Cd3PBr2Cl (Pm)

This crystal was modelled from Cd3SbBr3 (Pm; itself a constructed crystal) by replacing 33.3% of the Br by Cl in an ordered pattern, then replacing Sb by P.

How was it computed?
The geometry is from PBEsol (our DFT code, 420 eV cutoff) under symmetry constraints. Single-point runs followed with the hybrid HSE06 (VASP). Values from the machine-learned potential PET-OMAD-S follow a separate relaxation.

Computing times, on virtual CPUs of a shared Intel Xeon server
Method | k-points | One run
PBEsol (our DFT code) | 4×5×3 | 50 s on 1 CPU
r2SCAN (our DFT code) | 4×5×3 | 35 s on 1 CPU
TASK (VASP) | 4×5×3 | not given
sX-LDA (VASP) | 2×3×2 | not given
HSE06 (VASP) | 2×3×2 | not given
PET-OMAD-S | n/a | under 1 s on 1 CPU
One run is the wall time to compute the 7-atom cell from scratch, at fixed geometry with those k-points, plus any analysis of its bands, orbitals and charges, which differs between methods.

The formation energy's elemental references include the Br2 molecule and orthorhombic P.

Where are the atoms?
Monoclinic, Pm (No. 6), with a = 7.020 Å, b = 4.359 Å, c = 7.347 Å, β = 90.1°
Cl 1a (0.865, 0, 0.696)
Br 1b (0.863, 1/2, 0.168), 1b (0.408, 1/2, 0.550)
Cd 1a (0.023, 0, 0.999), 1a (0.516, 0, 0.752), 1b (0.463, 1/2, 0.179)
P 1a (0.368, 0, 0.054)

What does the calculation predict?
Property | PBEsol | HSE06 | PET-OMAD-S
Band gap (eV) | 1.15 | 2.16 | n/a
Formation energy (eV/atom) | −0.669 | n/a | −0.651
Volume per atom (Å³) | 32.12 | n/a | 32.12
Bulk modulus (GPa) | 16 | n/a | 14

In PBEsol the gap is direct; the valence edge is mainly P p; the conduction edge is mainly Cd s. r2SCAN in our DFT code disagrees on the formation energy, giving −0.838 eV/atom. TASK in the program GPAW has no result, as it didn't converge within the allowed steps.

What is known of its stability?
At 0 K, PBEsol finds no imaginary vibration at the zone centre, though r2SCAN in our DFT code finds a vibration that is very soft or unstable.